Relaxed crystal structures

Ca5Rh6Sb6 (Im-3m), relaxed in r2SCAN:
{"group": "Im-3m", "cell": {"a": 9.016}, "sites": [["Ca", "8c", 0.25, 0.25, 0.25], ["Ca", "2a", 0, 0, 0], ["Rh", "12d", 0.25, 0, 0.5], ["Sb", "12e", 0.3372, 0, 0]]}
